Relaxed point defects in TaW2 (I4/mmm)

Each is one defect in a periodic cell, named by the atoms that it adds and removes. Nearby atoms may have rearranged, and its site needn't be the most stable one. Unless it was free, the lattice is the bulk crystal's, which may come from another functional.

Cu in place of one Ta atom (CuTa17W36), relaxed in PBEsol:
54
Lattice="-9.5515 0 0 0 -9.5515 0 0 0 9.6016" pbc="T T T"
Ta -6.377 -6.377 0
Ta -3.175 -6.377 0
Ta 0 -6.383 0
Ta -6.377 -3.175 0
Ta -3.175 -3.175 0
Ta 0 -3.169 0
Ta -6.383 0 0
Ta -3.169 0 0
Cu 0 0 0
W -7.972 -7.972 1.63
W -4.776 -7.963 1.632
W -1.58 -7.972 1.63
W -7.963 -4.776 1.632
W -4.776 -4.776 1.636
W -1.588 -4.776 1.632
W -7.972 -1.58 1.63
W -4.776 -1.588 1.632
W -1.58 -1.58 1.63
W 0 0 3.148
W -6.369 -6.369 3.166
W -3.183 -6.369 3.166
W 0 -6.374 3.161
W -6.369 -3.183 3.166
W -3.183 -3.183 3.166
W 0 -3.178 3.161
W -6.374 0 3.161
W -3.178 0 3.161
Ta -7.961 -7.961 4.801
Ta -4.776 -7.958 4.801
Ta -1.591 -7.961 4.801
Ta -7.958 -4.776 4.801
Ta -4.776 -4.776 4.801
Ta -1.593 -4.776 4.801
Ta -7.961 -1.591 4.801
Ta -4.776 -1.593 4.801
Ta -1.591 -1.591 4.801
W -6.369 -6.369 6.435
W -3.183 -6.369 6.435
W 0 -6.374 6.441
W -6.369 -3.183 6.435
W -3.183 -3.183 6.435
W 0 -3.178 6.441
W -6.374 0 6.441
W -3.178 0 6.441
W 0 0 6.454
W -7.972 -7.972 7.972
W -4.776 -7.963 7.97
W -1.58 -7.972 7.972
W -7.963 -4.776 7.97
W -4.776 -4.776 7.965
W -1.588 -4.776 7.97
W -7.972 -1.58 7.972
W -4.776 -1.588 7.97
W -1.58 -1.58 7.972

Cu in place of one W atom (CuTa18W35), relaxed in PBEsol:
54
Lattice="-9.5515 0 0 0 -9.5515 0 0 0 9.6016" pbc="T T T"
Ta 0 -6.372 0.005
Ta 0 -3.18 0.005
Ta -6.372 0 0.005
Ta -3.18 0 0.005
Ta 0 0 0.042
W -7.955 -7.955 1.642
W -4.776 -7.958 1.634
W -1.596 -7.955 1.642
W -7.958 -4.776 1.634
W -4.776 -4.776 1.636
W -1.594 -4.776 1.634
W -7.955 -1.596 1.642
W -4.776 -1.594 1.634
W -1.596 -1.596 1.642
Cu 0 0 3.127
W -6.372 -6.372 3.169
W -3.179 -6.372 3.169
W 0 -6.376 3.163
W -6.372 -3.179 3.169
W -3.179 -3.179 3.169
W 0 -3.175 3.163
W -6.376 0 3.163
W -3.175 0 3.163
Ta -7.976 -7.976 4.792
Ta -4.776 -7.958 4.801
Ta -1.576 -7.976 4.792
Ta -7.958 -4.776 4.801
Ta -4.776 -4.776 4.802
Ta -1.593 -4.776 4.801
Ta -7.976 -1.576 4.792
Ta -4.776 -1.593 4.801
Ta -1.576 -1.576 4.792
W -6.369 -6.369 6.431
W -3.183 -6.369 6.431
W 0 -6.376 6.429
W -6.369 -3.183 6.431
W -3.183 -3.183 6.431
W 0 -3.175 6.429
W -6.376 0 6.429
W -3.175 0 6.429
W 0 0 6.463
W -7.959 -7.959 7.974
W -4.776 -7.961 7.965
W -1.592 -7.959 7.974
W -7.961 -4.776 7.965
W -4.776 -4.776 7.965
W -1.591 -4.776 7.965
W -7.959 -1.592 7.974
W -4.776 -1.591 7.965
W -1.592 -1.592 7.974
Ta -6.365 -6.365 9.596
Ta -3.186 -6.365 9.596
Ta -6.365 -3.186 9.596
Ta -3.186 -3.186 9.596
